Relaxed structures: P63/mmc InGaO3(0001) on R-3m CaCN2(11-20)

10 cells of InGaO3(0001) on 3 of CaCN2(11-20), with [1-210] along [2-201]; the film is strained by +3.1% and −4.3% in the plane and +0.6% along its normal. The learned potential PET-MAD placed the film on the substrate, for up to three pairs of terminations. DFT then relaxed up to 6 Å on each side of the interface, with the rest of the substrate held and the rest of the film rigid, and the same atoms of each slab alone.

The interface (30 C, 30 Ca, 30 Ga, 30 In, 60 N and 90 O atoms), relaxed in r2SCAN+rVV10:
270
Lattice="2.8791 5.8386 0 -13.2576 5.8386 0 0 0 50.4" pbc="T T F"
C -10.551 5.844 6.748
C -5.172 5.844 6.748
C 0.207 5.844 6.748
N -11.587 5.188 6.775
N -6.208 5.188 6.775
N -0.829 5.188 6.775
N -9.513 6.498 6.754
N -4.134 6.498 6.754
N 1.245 6.499 6.754
Ca -6.617 2.926 6.896
Ca -1.239 2.926 6.896
Ca -9.117 8.764 6.896
Ca -13.247 5.842 8.46
Ca -7.868 5.842 8.46
Ca -2.489 5.842 8.46
N -5.05 2.423 8.589
N 0.329 2.423 8.589
C -3.934 2.923 8.591
N -2.818 3.424 8.578
N -7.55 8.261 8.589
C -11.812 8.762 8.591
C -6.434 8.762 8.591
N -10.696 9.262 8.578
N -5.317 9.262 8.578
Ca -6.625 2.921 10.432
Ca -1.246 2.921 10.432
N -11.698 5.362 10.386
N -6.319 5.362 10.386
N -0.94 5.362 10.386
C -10.567 5.84 10.378
C -5.188 5.84 10.378
C 0.191 5.84 10.378
N -9.436 6.319 10.375
N -4.057 6.319 10.375
N 1.322 6.319 10.375
Ca -9.125 8.759 10.432
Ca 0 0 12.242
N -5.07 2.435 12.242
N 0.309 2.435 12.242
C -3.939 2.919 12.242
C 1.439 2.919 12.242
N -2.808 3.404 12.242
Ca -7.879 5.839 12.242
Ca -2.5 5.839 12.242
N -7.57 8.274 12.242
C -6.439 8.758 12.242
N -10.687 9.242 12.242
N -5.308 9.242 12.242
Ca -6.629 2.919 14.075
Ca -1.25 2.919 14.075
N -11.699 5.354 14.075
N -6.32 5.354 14.075
N -0.941 5.354 14.075
C -10.568 5.839 14.075
C -5.189 5.839 14.075
C 0.19 5.839 14.075
N -9.437 6.323 14.075
N -4.058 6.323 14.075
N 1.32 6.323 14.075
Ca -9.129 8.758 14.075
Ca 0 0 15.909
N -5.07 2.435 15.909
N 0.309 2.435 15.909
C -3.939 2.919 15.909
C 1.439 2.919 15.909
N -2.808 3.404 15.909
Ca -7.879 5.839 15.909
Ca -2.5 5.839 15.909
N -7.57 8.274 15.909
C -6.439 8.758 15.909
N -10.687 9.242 15.909
N -5.308 9.242 15.909
Ca -6.629 2.919 17.742
Ca -1.25 2.919 17.742
N -11.699 5.354 17.742
N -6.32 5.354 17.742
N -0.941 5.354 17.742
C -10.568 5.839 17.742
C -5.189 5.839 17.742
C 0.19 5.839 17.742
N -9.437 6.323 17.742
N -4.058 6.323 17.742
N 1.32 6.323 17.742
Ca -9.129 8.758 17.742
N -7.523 8.336 19.45
N -5.083 2.404 19.54
C -3.969 2.901 19.528
N -2.845 3.406 19.517
C -6.381 8.785 19.548
Ca -13.224 5.841 19.611
Ca -2.533 5.841 19.557
Ca -7.814 5.856 19.63
N 0.324 2.459 19.669
C -11.795 8.774 19.678
N -10.663 9.245 19.683
N -5.244 9.235 19.655
Ca -1.389 2.95 21.275
N -0.901 5.265 21.305
C 0.206 5.797 21.335
N -9.499 6.39 21.348
N -6.218 5.242 21.394
C -5.095 5.73 21.443
N 1.305 6.344 21.368
Ca -8.896 8.835 21.413
Ca -6.5 2.888 21.533
C -10.634 5.938 21.469
N -3.965 6.232 21.474
N -11.776 5.486 21.593
N -6.901 7.983 22.344
N -4.331 2.355 22.697
C -5.941 8.129 23.047
C -3.252 2.339 23.222
Ca -2.246 6.044 23.223
Ca -8.059 6.14 23.314
Ca -0.126 0.715 23.392
N -2.081 2.344 23.697
N -4.903 8.293 23.736
N -9.247 8.173 23.945
N -11.696 8.115 23.982
C -10.471 8.082 23.972
O -9.833 4.549 24.421
O -0.451 4.59 24.372
O -3.48 4.765 24.512
O -6.689 4.937 24.624
O -10.383 10.62 24.555
Ga 1.199 4.012 24.949
Ga -8.657 9.853 24.924
Ga -8.171 3.811 25.038
Ga -1.995 3.762 25.033
Ga -5.038 5.061 25.468
O -4.127 6.311 26.724
O -8.838 9.49 26.73
O -2.091 3.566 26.833
O -5.296 3.712 26.801
O 1.119 3.668 26.754
O -5.596 9.407 26.819
O -0.328 0.703 26.855
O -10.349 6.511 26.877
O -7.112 6.489 26.91
O -0.714 6.499 26.851
In -2.342 7.458 27.75
In -11.988 7.487 27.848
In -8.771 7.491 27.831
In -1.965 1.602 27.879
In -10.218 4.648 27.938
In -0.543 4.62 27.95
In -5.586 7.474 27.924
In -10.554 10.481 27.9
In -6.996 4.612 28.004
In -3.774 4.53 28.108
O -3.93 8.44 28.902
O -10.419 8.548 28.921
O -7.211 8.542 28.949
O -3.645 2.605 28.964
O -0.396 2.69 28.951
O 1.045 5.55 28.996
O -11.869 5.566 28.998
O -8.63 5.557 29.011
O -5.401 5.568 29.037
O -2.212 5.594 28.977
O -2.052 1.603 30.928
Ga -3.681 2.611 30.928
Ga -0.454 2.611 30.928
O -7.068 4.523 30.928
O -3.84 4.523 30.928
O -0.613 4.523 30.928
Ga -11.923 5.53 30.928
Ga -8.696 5.53 30.928
Ga -5.469 5.53 30.928
Ga -2.241 5.53 30.928
Ga 0.986 5.53 30.928
O -12.083 7.442 30.928
O -8.855 7.442 30.928
O -5.628 7.442 30.928
O -2.401 7.442 30.928
Ga -10.484 8.449 30.928
Ga -7.256 8.449 30.928
Ga -4.029 8.449 30.928
O -10.643 10.361 30.928
O -7.416 10.361 30.928
O -3.633 2.646 32.888
O -0.405 2.646 32.888
O -11.875 5.565 32.888
O -8.648 5.565 32.888
O -5.42 5.565 32.888
O -2.193 5.565 32.888
O 1.034 5.565 32.888
O -10.436 8.485 32.888
O -7.208 8.485 32.888
O -3.981 8.485 32.888
In -1.984 1.656 33.955
In -10.226 4.575 33.955
In -6.999 4.575 33.955
In -3.772 4.575 33.955
In -0.544 4.575 33.955
In -12.014 7.494 33.955
In -8.787 7.494 33.955
In -5.559 7.494 33.955
In -2.332 7.494 33.955
In -10.574 10.414 33.955
O -0.335 0.665 35.02
O -5.35 3.585 35.02
O -2.122 3.585 35.02
O 1.105 3.585 35.02
O -10.365 6.504 35.02
O -7.137 6.504 35.02
O -3.91 6.504 35.02
O -0.683 6.504 35.02
O -8.925 9.423 35.02
O -5.698 9.423 35.02
Ga -0.29 0.701 36.98
O -1.919 1.708 36.98
Ga -5.305 3.62 36.98
Ga -2.078 3.62 36.98
Ga 1.149 3.62 36.98
O -10.161 4.627 36.98
O -6.934 4.627 36.98
O -3.706 4.627 36.98
O -0.479 4.627 36.98
Ga -10.32 6.539 36.98
Ga -7.093 6.539 36.98
Ga -3.866 6.539 36.98
Ga -0.639 6.539 36.98
O -11.949 7.546 36.98
O -8.721 7.546 36.98
O -5.494 7.546 36.98
O -2.267 7.546 36.98
Ga -8.881 9.459 36.98
Ga -5.654 9.459 36.98
O -10.509 10.466 36.98
O -0.346 0.666 38.895
O -10.377 6.505 38.895
O -7.149 6.505 38.895
O -3.922 6.505 38.895
O -0.695 6.505 38.895
O -5.36 3.571 38.987
O -2.133 3.571 38.987
O 1.095 3.571 38.987
O -8.936 9.41 38.987
O -5.708 9.41 38.987
In -1.98 1.62 39.911
In -12.011 7.458 39.911
In -8.783 7.458 39.911
In -5.556 7.458 39.911
In -2.329 7.458 39.911
In -10.256 4.619 40.09
In -7.029 4.619 40.09
In -3.801 4.619 40.09
In -0.574 4.619 40.09
In -10.604 10.457 40.09
O -11.899 5.618 41.049
O -8.671 5.618 41.049
O -5.444 5.618 41.049
O -2.217 5.618 41.049
O 1.011 5.618 41.049
O -3.649 2.566 41.132
O -0.422 2.566 41.132
O -10.452 8.404 41.132
O -7.224 8.404 41.132
O -3.997 8.404 41.132
Ga -3.691 2.046 42.883
Ga -0.463 2.046 42.883
Ga -10.493 7.885 42.883
Ga -7.266 7.885 42.883
Ga -4.039 7.885 42.883
O -2.077 1.944 43.635
O -12.107 7.782 43.635
O -8.88 7.782 43.635
O -5.652 7.782 43.635
O -2.425 7.782 43.635

The strained slab of P63/mmc InGaO3(0001) alone (30 Ga, 30 In and 90 O atoms), relaxed in r2SCAN+rVV10:
150
Lattice="2.8791 5.8386 0 -13.2576 5.8386 0 0 0 33.6" pbc="T T F"
O -9.578 5.013 7.277
O -6.351 5.013 7.277
O -3.123 5.014 7.277
O 0.104 5.013 7.277
O -9.926 10.852 7.277
Ga -11.194 5.033 8.047
Ga -7.967 5.033 8.047
Ga -4.74 5.033 8.047
Ga -1.512 5.033 8.047
Ga 1.715 5.033 8.047
O -0.524 0.567 9.471
O -8.437 3.75 9.536
O -5.21 3.75 9.536
O -1.982 3.75 9.536
O 1.245 3.75 9.536
O -10.555 6.406 9.472
O -7.328 6.406 9.472
O -4.1 6.406 9.471
O -0.873 6.406 9.472
O -8.785 9.589 9.536
In -2.052 1.682 10.434
In -12.082 7.521 10.434
In -8.855 7.521 10.434
In -5.628 7.521 10.434
In -2.401 7.521 10.434
In -10.176 4.579 10.792
In -6.949 4.579 10.792
In -3.721 4.579 10.792
In -0.494 4.579 10.792
In -10.524 10.417 10.792
O -3.626 2.593 11.628
O -0.399 2.593 11.628
O -10.429 8.431 11.628
O -7.202 8.431 11.628
O -3.975 8.431 11.628
O -11.862 5.63 11.721
O -8.635 5.63 11.721
O -5.408 5.63 11.721
O -2.18 5.63 11.721
O 1.047 5.63 11.721
O -2.051 1.601 13.633
Ga -3.679 2.608 13.633
Ga -0.452 2.608 13.633
O -7.066 4.52 13.633
O -3.838 4.52 13.633
O -0.611 4.52 13.633
Ga -11.921 5.527 13.633
Ga -8.694 5.527 13.633
Ga -5.467 5.527 13.633
Ga -2.24 5.527 13.633
Ga 0.988 5.527 13.633
O -12.081 7.439 13.633
O -8.854 7.439 13.633
O -5.626 7.439 13.633
O -2.399 7.439 13.633
Ga -10.482 8.446 13.633
Ga -7.255 8.446 13.633
Ga -4.027 8.446 13.633
O -10.641 10.359 13.633
O -7.414 10.359 13.633
O -3.631 2.643 15.593
O -0.404 2.643 15.593
O -11.873 5.562 15.593
O -8.646 5.562 15.593
O -5.419 5.562 15.593
O -2.191 5.562 15.593
O 1.036 5.562 15.593
O -10.434 8.482 15.593
O -7.207 8.482 15.593
O -3.979 8.482 15.593
In -1.982 1.653 16.66
In -10.224 4.572 16.66
In -6.997 4.572 16.66
In -3.77 4.572 16.66
In -0.542 4.572 16.66
In -12.012 7.492 16.66
In -8.785 7.492 16.66
In -5.557 7.492 16.66
In -2.33 7.492 16.66
In -10.573 10.411 16.66
O -0.333 0.663 17.725
O -5.348 3.582 17.725
O -2.12 3.582 17.725
O 1.107 3.582 17.725
O -10.363 6.501 17.725
O -7.136 6.501 17.725
O -3.908 6.501 17.725
O -0.681 6.501 17.725
O -8.923 9.421 17.725
O -5.696 9.421 17.725
Ga -0.289 0.698 19.685
O -1.917 1.705 19.685
Ga -5.304 3.617 19.685
Ga -2.076 3.617 19.685
Ga 1.151 3.617 19.685
O -10.159 4.624 19.685
O -6.932 4.624 19.685
O -3.704 4.624 19.685
O -0.477 4.624 19.685
Ga -10.319 6.537 19.685
Ga -7.091 6.537 19.685
Ga -3.864 6.537 19.685
Ga -0.637 6.537 19.685
O -11.947 7.544 19.685
O -8.72 7.544 19.685
O -5.492 7.544 19.685
O -2.265 7.544 19.685
Ga -8.879 9.456 19.685
Ga -5.652 9.456 19.685
O -10.507 10.463 19.685
O -0.345 0.663 21.601
O -10.375 6.502 21.601
O -7.148 6.502 21.601
O -3.92 6.502 21.601
O -0.693 6.502 21.601
O -5.358 3.569 21.692
O -2.131 3.568 21.692
O 1.096 3.568 21.692
O -8.934 9.407 21.692
O -5.707 9.407 21.692
In -1.979 1.617 22.616
In -12.009 7.456 22.616
In -8.782 7.456 22.616
In -5.554 7.456 22.616
In -2.327 7.456 22.616
In -10.254 4.616 22.795
In -7.027 4.616 22.795
In -3.8 4.616 22.795
In -0.572 4.616 22.795
In -10.602 10.454 22.795
O -3.647 2.563 23.838
O -0.42 2.563 23.838
O -11.897 5.615 23.754
O -8.67 5.615 23.754
O -5.442 5.615 23.754
O -2.215 5.615 23.754
O 1.012 5.615 23.754
O -10.45 8.402 23.838
O -7.223 8.402 23.838
O -3.995 8.402 23.838
Ga -3.689 2.044 25.588
Ga -0.461 2.044 25.588
Ga -10.492 7.882 25.588
Ga -7.264 7.882 25.588
Ga -4.037 7.882 25.588
O -2.075 1.941 26.34
O -12.105 7.78 26.34
O -8.878 7.78 26.34
O -5.651 7.78 26.34
O -2.423 7.78 26.34
